Relaxed structures from a DFT study of an O vacancy holding one H in amorphous In-Zn oxide (In:Zn = 1:3)

They can include metastable forms and reference structures, such as a clean host or a free molecule. Learned potentials proposed many of the starting structures, and made any amorphous part.

A periodic cell (HIn18O80Zn54, charge +1), relaxed in HSE06:
153
Lattice="12.3602 0 0 0 12.3602 0 0 0 12.3602" pbc="T T T"
O 11.116 9.99 0.047
O 4.996 6.911 0.289
O 1.079 7.978 0.435
Zn 3.603 1.507 0.475
Zn 0.678 9.966 0.466
O 6.844 4.283 0.764
O 2.899 4.931 0.775
O 11.614 3.278 0.933
In 1.326 3.559 0.941
O 3.927 11.878 0.876
O 6.574 0.819 0.969
O 1.608 1.421 1.034
Zn 8.812 3.988 0.972
Zn 11.571 7.021 1.023
Zn 4.089 8.575 1.152
Zn 2.053 6.541 1.408
O 8.8 8.531 1.427
O 10.35 12.263 1.409
Zn 8.438 0.31 1.48
O 9.759 5.578 1.498
Zn 5.899 5.779 1.734
Zn 10.931 1.691 1.849
Zn 6.291 2.62 1.758
Zn 10.324 9.899 1.821
O 8.969 2.276 1.909
O 4.392 2.417 1.854
Zn 2.248 12.015 1.874
O 0.377 5.653 2.099
O 5.182 9.709 2.268
O 1.093 10.562 2.296
In 5.496 11.849 2.286
Zn 11.12 4.546 2.398
In 7.115 9.113 2.437
Zn 3.899 4.16 2.507
O 11.425 8.274 2.505
O 7.546 11.247 2.542
Zn 8.932 6.841 2.601
O 2.849 7.898 2.568
Zn 1.001 8.658 2.801
O 6.958 6.974 2.867
O 2.02 3.653 2.993
O 11.934 1.702 3.568
Zn 1.521 1.926 3.635
O 2.42 0.249 3.713
O 10.201 10.556 3.693
O 6.683 2.345 3.814
Zn 1.309 5.203 3.876
In 8.685 2.561 3.957
O 10.189 3.914 4.036
Zn 11.144 12.286 4.014
Zn 3.701 8.081 4.285
Zn 8.433 11.239 4.316
Zn 5.601 3.946 4.419
Zn 1.59 10.858 4.369
O 5.27 12.105 4.401
O 9.473 7.059 4.515
In 10.797 8.729 4.484
O 7.377 9.25 4.53
O 9.385 0.721 4.602
O 0.534 8.949 4.748
Zn 3.678 0.848 5.002
O 2.525 6.417 4.971
Zn 11.794 3.026 5.079
Zn 10.383 5.501 5.116
In 7.181 7.181 5.075
O 3.228 9.878 5.079
O 12.285 4.979 5.178
O 7.021 5.078 5.202
In 5.638 10.19 5.324
O 0.13 11.831 5.419
O 5.216 7.92 5.524
O 4.634 2.51 5.642
H 3.144 6.016 5.605
In 6.416 1.12 5.723
O 1.632 2.563 5.701
Zn 1.342 7.697 5.901
O 7.386 11.52 6.001
O 10.156 9.318 6.43
Zn 9.619 1.218 6.492
O 7.992 2.427 6.481
O 2.86 0.079 6.666
In 0.868 0.936 6.731
Zn 11.564 10.651 6.677
O 11.363 2.201 6.852
In 3.126 3.489 6.865
In 8.032 4.737 6.933
O 10.127 4.968 7.075
Zn 12.341 5.273 7.086
O 12.117 7.204 7.111
In 2.901 10.334 7.13
O 8.056 6.978 7.154
Zn 8.738 10.58 7.152
O 4.104 5.296 7.3
Zn 10.08 7.537 7.291
O 4.993 10.039 7.34
Zn 4.765 8.007 7.435
O 10.178 11.938 7.39
O 2.632 8.007 7.527
O 0.839 10.218 7.654
O 5.906 0.718 7.857
O 1.481 4.66 8.051
Zn 3.953 0.556 8.231
Zn 10.589 3.437 8.274
Zn 0.73 8.325 8.293
Zn 7.264 2.147 8.44
Zn 2.745 6.195 8.387
Zn 6.124 11.178 8.456
O 3.405 2.406 8.627
O 7.05 4.196 8.638
Zn 5.425 5.324 8.71
O 7.72 9.99 8.69
O 0.667 0.747 8.86
O 9.381 1.97 8.943
In 10.88 0.493 9.112
O 5.586 7.322 9.095
In 7.711 7.818 9.123
O 9.904 7.795 9.22
O 3.078 11.27 9.167
In 0.983 11.028 9.613
O 11.321 4.528 9.803
Zn 1.982 1.938 9.905
O 11.2 10.959 9.931
Zn 0.996 4.749 9.973
Zn 4.725 2.614 10.132
O 0.722 8.869 10.092
Zn 10.091 5.958 10.258
O 2.406 6.193 10.336
O 6.694 2.16 10.424
O 5.063 4.5 10.503
O 5.77 11.369 10.489
O 8.143 6.156 10.649
In 11.033 8.922 10.606
Zn 7.634 10.541 10.635
Zn 8.784 1.687 10.839
In 7.176 4.311 10.944
O 3.606 1.203 10.953
O 11.23 1.185 11.14
O 1.115 3.186 11.125
Zn 2.123 7.974 11.134
Zn 5.424 8.072 11.064
O 7.313 8.704 11.121
In 3.746 11.229 11.194
O 8.531 12.154 11.288
Zn 11.169 3.233 11.352
Zn 6.426 0.522 11.466
O 9.12 3.456 11.461
Zn 3.9 5.554 11.612
O 3.75 9.1 11.563
O 1.472 11.397 11.634
O 10.604 7.194 11.723
Zn 10.421 11.749 11.869
Zn 0.543 0.765 11.989
Zn 8.627 7.533 12.105

A periodic cell (HIn18O80Zn54, charge +1), relaxed in r2SCAN:
153
Lattice="12.3602 0 0 0 12.3602 0 0 0 12.3602" pbc="T T T"
O 11.09 9.951 0.093
O 5.007 6.965 0.382
O 1.017 8.002 0.361
Zn 3.581 1.545 0.531
Zn 0.652 9.967 0.487
O 6.867 4.337 0.826
O 2.92 4.942 0.797
O 11.562 3.285 0.945
O 6.593 0.868 1.02
O 1.581 1.419 1.044
In 1.284 3.576 0.951
Zn 8.855 3.987 0.997
O 3.922 11.906 0.961
Zn 11.467 6.966 1.058
Zn 1.919 6.527 1.213
Zn 4.116 8.608 1.263
Zn 8.448 0.297 1.494
O 9.764 5.592 1.544
O 8.779 8.532 1.458
O 10.362 12.227 1.455
Zn 6.311 2.668 1.744
Zn 5.948 5.838 1.747
Zn 10.932 1.676 1.836
O 8.967 2.265 1.914
O 4.406 2.451 1.898
Zn 10.315 9.885 1.88
Zn 2.216 12.021 1.904
O 0.35 5.62 2.046
O 1.085 10.535 2.314
In 5.495 11.959 2.362
Zn 3.852 4.2 2.516
Zn 11.113 4.523 2.465
O 2.738 7.812 2.504
O 11.388 8.22 2.547
In 7.112 9.162 2.473
O 5.104 9.731 2.535
Zn 8.898 6.838 2.629
O 7.53 11.275 2.59
Zn 0.927 8.637 2.837
O 1.992 3.649 2.993
O 6.938 7.018 2.952
H 3.024 7.308 3.311
O 11.899 1.706 3.574
O 2.386 0.251 3.745
Zn 1.49 1.942 3.677
O 6.649 2.341 3.795
O 10.144 10.487 3.761
Zn 1.352 5.271 3.864
In 8.678 2.521 3.979
Zn 11.08 12.264 3.985
O 10.124 3.946 4.063
Zn 5.485 3.822 4.361
Zn 1.474 10.876 4.368
Zn 8.353 11.194 4.448
O 5.241 12.065 4.481
O 9.361 0.678 4.6
O 9.409 7.049 4.555
In 10.84 8.664 4.575
O 7.227 9.373 4.601
O 2.689 6.367 4.739
O 0.564 8.915 4.786
In 5.145 9.881 4.929
Zn 3.638 0.828 5.048
Zn 11.749 3.023 5.089
O 12.261 4.966 5.109
Zn 10.364 5.5 5.205
In 7.261 7.309 5.182
O 3.027 9.86 5.151
O 6.559 5.217 5.353
Zn 4.481 5.995 5.423
O 0.079 11.863 5.4
Zn 2.166 8.05 5.512
O 4.59 2.495 5.644
In 6.39 1.127 5.741
O 1.574 2.585 5.717
O 5.224 7.775 5.701
O 7.59 11.73 6.239
O 7.969 2.498 6.401
Zn 9.537 1.16 6.515
O 10.181 9.276 6.503
Zn 11.581 10.641 6.652
O 2.851 0.185 6.752
In 0.805 0.953 6.767
O 11.299 2.209 6.853
In 3.093 3.463 6.902
In 7.881 4.713 6.891
Zn 0.297 5.441 6.891
O 9.941 4.966 7.06
O 5.006 10.12 7.139
O 8.018 7 7.204
O 11.965 7.153 7.176
In 2.921 10.459 7.209
Zn 8.886 10.542 7.25
O 4.174 5.28 7.3
Zn 10.049 7.413 7.363
O 10.269 11.949 7.428
O 2.72 8.069 7.518
Zn 4.861 8.198 7.587
O 0.851 10.29 7.637
O 5.892 0.806 7.886
Zn 6.381 11.254 7.897
O 1.575 4.708 8.039
Zn 0.731 8.347 8.052
Zn 10.565 3.507 8.212
Zn 3.983 0.578 8.36
Zn 2.799 6.284 8.367
Zn 7.26 2.166 8.5
O 3.398 2.442 8.699
O 7.007 4.195 8.678
O 7.7 10.008 8.684
Zn 5.425 5.368 8.789
O 0.659 0.781 8.916
O 9.319 1.997 8.945
In 10.865 0.542 9.162
O 5.552 7.363 9.197
In 7.693 7.85 9.179
O 3.077 11.293 9.224
O 9.85 7.816 9.27
In 0.959 11.022 9.634
O 11.306 4.546 9.778
Zn 0.977 4.814 9.936
Zn 1.945 1.97 9.964
O 0.73 8.841 9.952
O 11.184 10.981 10.001
Zn 4.697 2.654 10.208
Zn 10.066 5.958 10.255
O 2.437 6.229 10.324
O 6.659 2.201 10.497
O 5.048 4.548 10.563
In 11.074 8.895 10.611
Zn 7.516 10.618 10.586
O 5.723 11.42 10.615
O 8.118 6.185 10.691
Zn 8.78 1.697 10.883
O 3.553 1.242 11.014
In 7.175 4.329 10.978
O 1.08 3.275 11.132
Zn 2.108 8.032 11.077
Zn 5.416 8.143 11.15
O 11.203 1.214 11.191
O 7.289 8.764 11.164
Zn 11.179 3.27 11.341
In 3.74 11.254 11.262
O 8.525 12.176 11.32
Zn 6.394 0.56 11.524
O 9.122 3.476 11.48
Zn 3.897 5.629 11.641
O 10.576 7.175 11.738
O 3.727 9.113 11.677
O 1.46 11.383 11.673
Zn 10.393 11.704 11.888
Zn 0.504 0.737 12.017
Zn 8.613 7.581 12.114

A periodic cell (HIn18O80Zn54, charge +1), relaxed in HSE06:
153
Lattice="12.3602 0 0 0 12.3602 0 0 0 12.3602" pbc="T T T"
O 11.082 9.968 0.078
O 5.005 6.958 0.379
O 1.013 8.01 0.359
Zn 3.582 1.524 0.534
Zn 0.642 9.975 0.482
O 6.864 4.335 0.816
O 2.886 4.941 0.79
O 11.574 3.285 0.942
In 1.286 3.556 0.943
O 6.58 0.858 1.04
O 1.582 1.415 1.035
Zn 8.845 3.995 0.985
O 3.922 11.894 0.973
Zn 11.458 6.988 1.061
Zn 1.893 6.523 1.221
Zn 4.11 8.592 1.266
O 10.347 12.232 1.444
Zn 8.439 0.301 1.507
O 9.754 5.598 1.544
O 8.762 8.544 1.46
Zn 5.975 5.852 1.74
Zn 10.925 1.679 1.839
Zn 6.299 2.667 1.75
O 8.966 2.273 1.913
O 4.399 2.479 1.872
Zn 10.3 9.906 1.873
Zn 2.216 12.03 1.915
O 0.326 5.653 2.067
O 1.085 10.542 2.309
Zn 11.107 4.53 2.45
In 5.5 11.927 2.358
Zn 3.815 4.19 2.533
O 2.723 7.806 2.502
O 11.368 8.251 2.544
In 7.114 9.151 2.496
O 5.115 9.715 2.534
Zn 8.921 6.858 2.641
O 7.524 11.259 2.59
Zn 0.914 8.65 2.833
O 1.951 3.65 2.982
O 6.957 7.019 2.963
H 2.987 7.298 3.31
O 11.887 1.709 3.58
Zn 1.478 1.948 3.7
O 2.385 0.264 3.751
O 6.671 2.341 3.811
O 10.14 10.504 3.768
Zn 1.324 5.273 3.868
In 8.687 2.522 3.964
Zn 11.076 12.276 4.019
O 10.112 3.951 4.056
Zn 5.518 3.826 4.377
Zn 1.476 10.885 4.367
Zn 8.348 11.198 4.442
O 5.251 12.053 4.471
O 9.358 0.701 4.614
O 9.428 7.066 4.569
In 10.834 8.688 4.565
O 7.211 9.361 4.61
O 2.665 6.385 4.721
O 0.549 8.924 4.781
In 5.137 9.869 4.924
Zn 3.649 0.811 5.055
Zn 11.72 3.022 5.094
O 12.251 4.95 5.125
Zn 10.356 5.496 5.212
In 7.265 7.302 5.19
O 3.027 9.865 5.155
O 6.602 5.219 5.362
Zn 4.456 6.013 5.406
O 0.092 11.875 5.415
Zn 2.154 8.063 5.51
In 6.396 1.127 5.738
O 4.607 2.481 5.651
O 1.603 2.577 5.734
O 5.231 7.77 5.692
O 7.602 11.733 6.227
O 7.95 2.485 6.439
Zn 9.533 1.166 6.533
O 10.197 9.29 6.492
Zn 11.597 10.649 6.664
O 2.849 0.174 6.757
In 0.817 0.962 6.769
O 11.315 2.203 6.858
In 3.116 3.451 6.904
In 7.884 4.712 6.903
Zn 0.296 5.437 6.899
O 9.928 4.939 7.054
O 4.993 10.112 7.122
O 8.028 7.008 7.209
O 11.965 7.142 7.21
In 2.922 10.462 7.207
O 4.177 5.268 7.286
Zn 8.904 10.548 7.264
Zn 10.055 7.453 7.372
O 10.279 11.953 7.436
O 2.718 8.054 7.514
Zn 4.851 8.194 7.576
O 0.867 10.282 7.642
Zn 6.39 11.235 7.842
O 5.894 0.783 7.874
O 1.583 4.696 8.038
Zn 0.743 8.344 8.062
Zn 10.561 3.502 8.22
Zn 3.99 0.566 8.358
Zn 2.801 6.265 8.363
Zn 7.256 2.164 8.483
O 3.419 2.435 8.691
O 7.008 4.197 8.677
O 7.694 10.005 8.672
Zn 5.431 5.371 8.785
O 0.67 0.773 8.907
O 9.347 1.978 8.94
In 10.889 0.536 9.16
O 5.56 7.363 9.183
In 7.696 7.847 9.177
O 3.081 11.278 9.228
O 9.845 7.842 9.282
In 0.971 11.016 9.629
O 11.306 4.549 9.786
Zn 0.98 4.805 9.935
Zn 1.969 1.971 9.952
O 0.725 8.847 9.958
O 11.204 10.982 9.987
Zn 4.712 2.653 10.207
Zn 10.07 5.972 10.26
O 2.441 6.229 10.323
O 6.672 2.198 10.488
O 5.061 4.546 10.562
In 11.08 8.907 10.611
Zn 7.493 10.615 10.57
O 8.118 6.178 10.679
O 5.713 11.41 10.669
Zn 8.778 1.699 10.856
O 3.571 1.24 11.01
In 7.18 4.329 10.971
O 1.09 3.259 11.127
Zn 2.104 8.03 11.078
Zn 5.415 8.139 11.145
O 7.288 8.754 11.146
O 11.211 1.205 11.182
Zn 11.176 3.261 11.339
In 3.738 11.246 11.269
O 8.511 12.177 11.308
Zn 6.408 0.562 11.535
O 9.116 3.475 11.473
Zn 3.894 5.607 11.648
O 10.573 7.198 11.735
O 3.728 9.112 11.679
O 1.468 11.38 11.659
Zn 10.373 11.716 11.878
Zn 0.516 0.73 12.002
Zn 8.616 7.595 12.104

A periodic cell (HIn18O80Zn54, charge +1), relaxed in r2SCAN:
153
Lattice="12.3602 0 0 0 12.3602 0 0 0 12.3602" pbc="T T T"
O 11.047 9.916 0.092
O 1.009 7.967 0.336
O 4.944 6.959 0.401
Zn 0.626 9.947 0.383
Zn 3.555 1.564 0.554
In 1.204 3.757 0.709
O 6.864 4.347 0.843
O 11.515 3.361 0.882
O 2.926 4.928 0.895
O 3.967 11.95 0.881
O 6.588 0.868 0.992
O 1.57 1.662 1.017
Zn 8.861 4.05 1.009
Zn 11.508 6.938 1.011
Zn 2.063 6.634 1.338
Zn 4.012 8.591 1.288
Zn 8.465 0.271 1.426
O 8.787 8.485 1.47
O 10.412 12.275 1.481
O 9.815 5.619 1.573
Zn 10.857 1.761 1.732
Zn 6.33 2.663 1.771
Zn 5.943 5.85 1.76
O 8.909 2.284 1.881
O 4.414 2.447 1.92
Zn 10.328 9.746 1.905
O 0.453 5.513 1.962
Zn 2.528 11.546 1.974
O 0.975 10.584 2.201
O 5.148 9.799 2.266
In 5.568 11.931 2.331
In 7.07 9.11 2.414
Zn 3.9 4.188 2.547
Zn 11.13 4.534 2.52
O 7.595 11.242 2.539
O 2.717 7.914 2.636
O 11.395 8.091 2.595
Zn 8.983 6.867 2.711
Zn 0.888 8.689 2.72
Zn 1.322 1.628 2.996
O 6.975 6.976 2.959
O 2.089 3.554 3.332
O 11.847 1.747 3.483
O 2.374 0.18 3.649
Zn 1.397 5.425 3.735
O 10.225 10.422 3.742
O 6.661 2.379 3.821
Zn 11.056 12.256 3.859
In 8.693 2.498 3.958
O 10.111 3.938 4.085
H 2.097 3.261 4.294
Zn 5.489 3.841 4.414
Zn 8.432 11.139 4.372
O 5.196 12.17 4.41
O 7.248 9.322 4.521
Zn 1.45 10.903 4.462
O 9.357 0.653 4.612
O 9.447 7.07 4.629
Zn 2.631 8.163 4.727
In 10.99 8.632 4.694
O 0.724 9.036 4.693
O 12.276 5.014 4.932
Zn 3.56 0.933 4.958
Zn 11.89 3.064 5.027
O 2.49 6.259 5.134
O 3.246 9.961 5.109
In 7.24 7.309 5.177
Zn 10.401 5.484 5.264
In 5.447 10.158 5.255
O 6.498 5.244 5.408
O 0.005 11.937 5.374
Zn 4.456 6.062 5.56
O 4.563 2.52 5.671
O 1.628 2.662 5.725
In 6.373 1.101 5.757
O 5.218 7.846 5.772
O 7.341 11.535 6.026
Zn 0.788 5.888 6.421
Zn 9.599 1.267 6.483
O 7.936 2.466 6.463
O 10.076 9.383 6.495
O 2.81 0.15 6.65
In 0.815 0.996 6.715
Zn 11.441 10.774 6.665
O 11.331 2.264 6.789
O 11.916 7.323 6.807
In 3.082 3.572 6.946
In 7.841 4.746 6.925
O 9.876 4.996 7.073
O 7.969 7.041 7.219
In 2.877 10.389 7.177
Zn 8.675 10.624 7.19
Zn 10.004 7.471 7.3
O 4.204 5.331 7.408
O 4.998 10.174 7.351
O 10.101 12.016 7.453
O 0.772 10.358 7.566
O 2.754 8.208 7.745
Zn 4.82 8.218 7.667
O 5.877 0.8 7.906
O 1.542 4.914 7.908
Zn 0.711 8.392 7.874
Zn 10.62 3.563 8.143
Zn 3.918 0.627 8.209
Zn 2.818 6.388 8.43
Zn 7.273 2.182 8.487
Zn 6.144 11.274 8.47
O 3.357 2.459 8.688
O 6.997 4.208 8.718
O 7.7 10.061 8.778
O 0.621 0.797 8.868
Zn 5.445 5.411 8.88
O 9.348 2.047 8.985
In 10.839 0.56 9.173
O 9.851 7.799 9.225
In 7.687 7.889 9.2
O 3.034 11.361 9.174
O 5.566 7.389 9.273
In 0.926 11.026 9.576
O 11.269 4.563 9.743
Zn 0.912 4.859 9.764
Zn 1.915 1.939 9.944
O 0.68 8.828 9.856
O 11.162 10.999 10.011
Zn 4.676 2.645 10.189
Zn 10.033 5.964 10.212
O 2.419 6.206 10.37
O 6.65 2.183 10.482
O 5.748 11.412 10.517
O 5.029 4.522 10.615
In 11.051 8.891 10.571
O 8.103 6.193 10.705
Zn 7.623 10.597 10.724
Zn 8.744 1.707 10.886
O 3.524 1.253 11.025
O 1.06 3.343 10.988
In 7.159 4.327 11.002
Zn 2.067 8.038 11.01
O 11.239 1.215 11.218
Zn 5.395 8.161 11.198
O 7.289 8.767 11.232
In 3.713 11.266 11.188
Zn 11.118 3.269 11.266
O 8.534 12.19 11.425
Zn 6.355 0.56 11.508
O 9.092 3.483 11.499
O 3.682 9.139 11.633
O 1.44 11.401 11.629
Zn 3.863 5.621 11.668
O 10.586 7.162 11.705
Zn 10.446 11.711 11.924
Zn 0.533 0.72 12.084
Zn 8.627 7.536 12.139

A periodic cell (HIn18O80Zn54, charge +1), relaxed in HSE06:
153
Lattice="12.3602 0 0 0 12.3602 0 0 0 12.3602" pbc="T T T"
O 11.035 9.929 0.065
O 1.003 7.971 0.336
O 4.941 6.953 0.397
Zn 0.612 9.958 0.364
Zn 3.545 1.545 0.565
In 1.195 3.754 0.702
O 6.86 4.347 0.835
O 11.518 3.354 0.879
O 2.9 4.923 0.893
O 3.965 11.933 0.884
O 6.575 0.855 0.998
O 1.56 1.669 1.023
Zn 8.851 4.052 1
Zn 11.502 6.951 1.004
Zn 2.041 6.629 1.342
Zn 4.014 8.582 1.286
Zn 8.454 0.276 1.431
O 10.391 12.282 1.442
O 8.768 8.501 1.468
O 9.808 5.623 1.57
Zn 10.843 1.759 1.743
Zn 6.323 2.657 1.775
Zn 5.961 5.862 1.758
O 8.902 2.292 1.89
O 4.412 2.457 1.907
Zn 10.311 9.773 1.882
O 0.448 5.509 1.971
Zn 2.519 11.558 1.984
O 5.166 9.79 2.243
O 0.969 10.588 2.176
In 5.57 11.908 2.323
In 7.072 9.107 2.438
Zn 11.119 4.537 2.506
O 7.586 11.236 2.539
Zn 3.874 4.172 2.561
O 2.699 7.917 2.626
O 11.374 8.116 2.579
Zn 8.995 6.884 2.708
Zn 0.872 8.708 2.702
Zn 1.32 1.635 3.005
O 6.988 6.982 2.967
O 2.075 3.539 3.364
O 11.842 1.742 3.485
O 2.367 0.18 3.655
O 10.215 10.449 3.73
O 6.677 2.37 3.833
Zn 1.377 5.402 3.756
Zn 11.057 12.269 3.905
In 8.695 2.502 3.955
O 10.101 3.94 4.077
H 2.087 3.249 4.324
Zn 5.519 3.836 4.436
Zn 8.42 11.161 4.364
O 5.205 12.149 4.4
O 7.225 9.318 4.533
Zn 1.451 10.904 4.482
O 9.357 0.677 4.623
O 9.462 7.085 4.63
Zn 2.596 8.165 4.708
In 10.964 8.667 4.656
O 0.693 9.042 4.678
Zn 3.57 0.913 4.966
Zn 11.863 3.058 5.032
O 12.264 4.997 4.954
O 2.469 6.268 5.137
O 3.236 9.949 5.127
In 7.243 7.305 5.185
Zn 10.393 5.486 5.264
In 5.434 10.152 5.258
O 6.539 5.245 5.415
O 0.018 11.944 5.398
Zn 4.436 6.075 5.55
O 4.58 2.5 5.683
O 1.656 2.657 5.749
In 6.377 1.093 5.758
O 5.229 7.838 5.773
O 7.353 11.545 6.021
Zn 0.781 5.87 6.438
Zn 9.593 1.268 6.503
O 7.923 2.454 6.48
O 10.095 9.392 6.472
O 2.807 0.132 6.653
In 0.83 1.006 6.718
Zn 11.46 10.774 6.688
O 11.342 2.254 6.793
In 7.845 4.749 6.935
O 11.933 7.3 6.877
In 3.105 3.561 6.953
O 9.864 4.97 7.059
O 7.985 7.049 7.219
In 2.882 10.382 7.19
Zn 8.685 10.63 7.191
Zn 10.02 7.51 7.303
O 4.993 10.174 7.339
O 4.213 5.318 7.397
O 10.112 12.014 7.461
O 0.79 10.352 7.58
Zn 4.821 8.218 7.661
O 2.767 8.203 7.771
O 5.878 0.784 7.899
O 1.564 4.899 7.916
Zn 0.731 8.391 7.9
Zn 10.621 3.564 8.145
Zn 3.92 0.622 8.2
Zn 2.827 6.371 8.433
Zn 7.263 2.186 8.474
Zn 6.141 11.264 8.465
O 3.376 2.453 8.685
O 7.002 4.211 8.716
O 7.695 10.052 8.762
O 0.633 0.797 8.859
Zn 5.453 5.412 8.877
O 9.376 2.035 8.975
In 10.864 0.56 9.164
O 9.846 7.824 9.232
In 7.692 7.884 9.194
O 3.038 11.354 9.181
O 5.579 7.387 9.262
In 0.936 11.031 9.577
O 11.272 4.567 9.75
Zn 0.916 4.855 9.765
Zn 1.935 1.946 9.938
O 0.681 8.848 9.879
O 11.178 11.005 9.993
Zn 4.688 2.644 10.193
Zn 10.037 5.978 10.212
O 2.424 6.207 10.377
O 6.661 2.182 10.475
O 5.74 11.41 10.519
O 5.043 4.522 10.614
In 11.056 8.902 10.563
O 8.104 6.187 10.694
Zn 7.608 10.589 10.703
Zn 8.744 1.711 10.855
O 3.538 1.255 11.029
O 1.071 3.338 10.991
In 7.164 4.329 10.998
Zn 2.071 8.038 11.015
O 11.247 1.213 11.201
Zn 5.396 8.154 11.191
O 7.291 8.758 11.212
In 3.716 11.264 11.189
Zn 11.111 3.264 11.264
O 8.514 12.193 11.397
Zn 6.371 0.557 11.504
O 9.084 3.481 11.494
O 3.687 9.144 11.63
O 1.443 11.412 11.619
Zn 3.863 5.6 11.675
O 10.582 7.183 11.696
Zn 10.423 11.722 11.895
Zn 0.531 0.722 12.088
Zn 8.631 7.552 12.127
